Relaxed structures: Pm-3m CuAu3(100) on I-42m Cu2WS4(001)

2 cells of CuAu3(100) on 1 of Cu2WS4(001), with [01-1] along [100]; the film is strained by −4.6% and −4.6% in the plane and +6.6% along its normal. The learned potential PET-MAD placed the film on the substrate, for up to three pairs of terminations. DFT then relaxed up to 6 Å on each side of the interface, with the rest of the substrate held and the rest of the film rigid, and the same atoms of each slab alone.

The interface (18 Au, 14 Cu, 16 S and 4 W atoms), relaxed in r2SCAN+rVV10:
52
Lattice="5.3975 0 0 0 5.3975 0 0 0 44.8" pbc="T T F"
S 1.407 1.408 7.123
S 3.988 3.987 7.123
Cu 2.697 0 8.422
Cu 0 2.694 8.426
W 2.698 2.698 8.41
S 3.982 1.41 9.709
S 1.409 3.984 9.709
S 1.288 1.288 12.241
S 4.109 4.109 12.241
W 0 0 13.53
Cu 2.699 0 13.53
Cu 0 2.699 13.53
S 4.109 1.288 14.818
S 1.288 4.109 14.818
S 1.411 1.411 17.293
S 3.987 3.987 17.293
Cu 2.699 0 18.582
Cu 0 2.699 18.582
W 2.699 2.699 18.582
S 3.987 1.411 19.871
S 1.411 3.987 19.871
S 1.313 1.309 22.265
S 4.09 4.086 22.265
W 0.003 5.396 23.512
Cu 0.003 2.697 23.553
Cu 2.702 5.396 23.553
S 4.123 1.276 24.87
S 1.281 4.118 24.869
Au 1.428 1.41 27.104
Au 3.983 3.972 27.104
Cu 4.102 1.297 27.175
Cu 1.308 4.084 27.174
Au 0.006 2.689 29.239
Au 0.008 5.388 29.19
Au 2.706 5.39 29.242
Au 2.704 2.691 29.286
Cu 4.053 1.342 31.333
Cu 1.359 4.037 31.333
Au 1.344 1.329 31.38
Au 4.067 4.05 31.38
Au 0.008 2.689 33.489
Au 2.706 2.69 33.49
Au 0.007 5.389 33.49
Au 2.706 5.388 33.489
Au 1.361 1.339 35.608
Cu 4.057 1.341 35.642
Cu 1.358 4.039 35.642
Au 4.059 4.038 35.608
Au 0.013 2.683 37.742
Au 2.712 2.683 37.743
Au 0.013 5.382 37.743
Au 2.712 5.382 37.742

The strained slab of Pm-3m CuAu3(100) alone (18 Au and 6 Cu atoms), relaxed in r2SCAN+rVV10:
24
Lattice="5.3975 0 0 0 5.3975 0 0 0 24" pbc="T T F"
Au 1.36 1.336 6.689
Au 4.055 4.036 6.689
Cu 4.059 1.336 6.903
Cu 1.356 4.037 6.902
Au 0.008 2.687 8.864
Au 2.707 2.685 8.865
Au 0.006 5.386 8.868
Au 2.705 5.384 8.867
Au 1.355 1.341 11.002
Cu 4.053 1.337 10.967
Cu 1.355 4.04 10.967
Au 4.054 4.035 11.002
Au 0.005 2.688 13.112
Au 2.703 2.689 13.113
Au 0.005 5.388 13.113
Au 2.704 5.387 13.112
Au 1.359 1.338 15.231
Au 4.057 4.037 15.231
Cu 4.055 1.339 15.265
Cu 1.356 4.038 15.265
Au 0.011 2.682 17.366
Au 2.71 2.682 17.367
Au 0.011 5.381 17.367
Au 2.709 5.381 17.366

The interface (18 Au, 14 Cu, 16 S and 4 W atoms), relaxed in r2SCAN+rVV10:
52
Lattice="5.3975 0 0 0 5.3975 0 0 0 44.8" pbc="T T F"
S 1.407 1.408 6.792
S 3.988 3.987 6.792
Cu 2.697 0 8.091
Cu 0 2.694 8.094
W 2.698 2.698 8.079
S 3.982 1.41 9.377
S 1.409 3.984 9.377
S 1.288 1.288 11.909
S 4.109 4.109 11.909
W 0 0 13.198
Cu 2.699 0 13.198
Cu 0 2.699 13.198
S 4.109 1.288 14.487
S 1.288 4.109 14.487
S 1.411 1.411 16.962
S 3.987 3.987 16.962
Cu 2.699 0 18.25
Cu 0 2.699 18.25
W 2.699 2.699 18.25
S 3.987 1.411 19.539
S 1.411 3.987 19.539
S 1.306 1.297 22.03
S 4.113 4.072 22.029
Cu 0.011 2.684 23.341
W 0.011 5.382 23.29
Cu 2.71 5.383 23.293
S 4.112 1.25 24.627
S 1.31 4.114 24.624
Au 3.732 0.951 27.195
Au 1.723 4.372 27.194
Au 1.032 1.681 27.338
Au 4.422 3.642 27.336
Au 2.725 2.665 29.335
Au 0.027 5.359 29.321
Cu 2.725 5.364 29.457
Cu 0.025 2.659 29.58
Au 1.346 1.34 31.519
Au 4.04 1.276 31.494
Au 1.409 4.046 31.494
Au 4.103 3.982 31.519
Cu 0.025 2.661 33.644
Au 2.726 2.66 33.622
Au 0.027 5.359 33.622
Cu 2.724 5.36 33.644
Au 1.38 1.305 35.771
Au 4.08 1.306 35.768
Au 1.381 4.004 35.768
Au 4.079 4.004 35.771
Cu 0.036 2.657 37.765
Cu 2.735 5.355 37.765
Au 2.734 2.656 37.981
Au 0.035 5.354 37.981

The strained slab of Pm-3m CuAu3(100) alone (18 Au and 6 Cu atoms), relaxed in r2SCAN+rVV10:
24
Lattice="5.3975 0 0 0 5.3975 0 0 0 24" pbc="T T F"
Au 3.727 0.944 6.663
Au 1.028 1.659 6.662
Au 4.443 3.643 6.661
Au 1.744 4.359 6.662
Au 2.734 2.654 8.723
Au 0.034 5.35 8.723
Cu 0.035 2.652 8.92
Cu 2.732 5.353 8.921
Au 1.356 1.331 10.903
Au 4.055 1.279 10.903
Au 1.409 4.03 10.903
Au 4.108 3.978 10.903
Cu 0.031 2.658 13.046
Au 2.731 2.657 13.024
Au 0.032 5.355 13.024
Cu 2.729 5.357 13.046
Au 1.385 1.302 15.173
Au 4.085 1.302 15.17
Au 1.386 4.001 15.17
Au 4.084 4.001 15.173
Cu 0.041 2.653 17.167
Cu 2.74 5.352 17.167
Au 2.739 2.652 17.383
Au 0.04 5.351 17.383
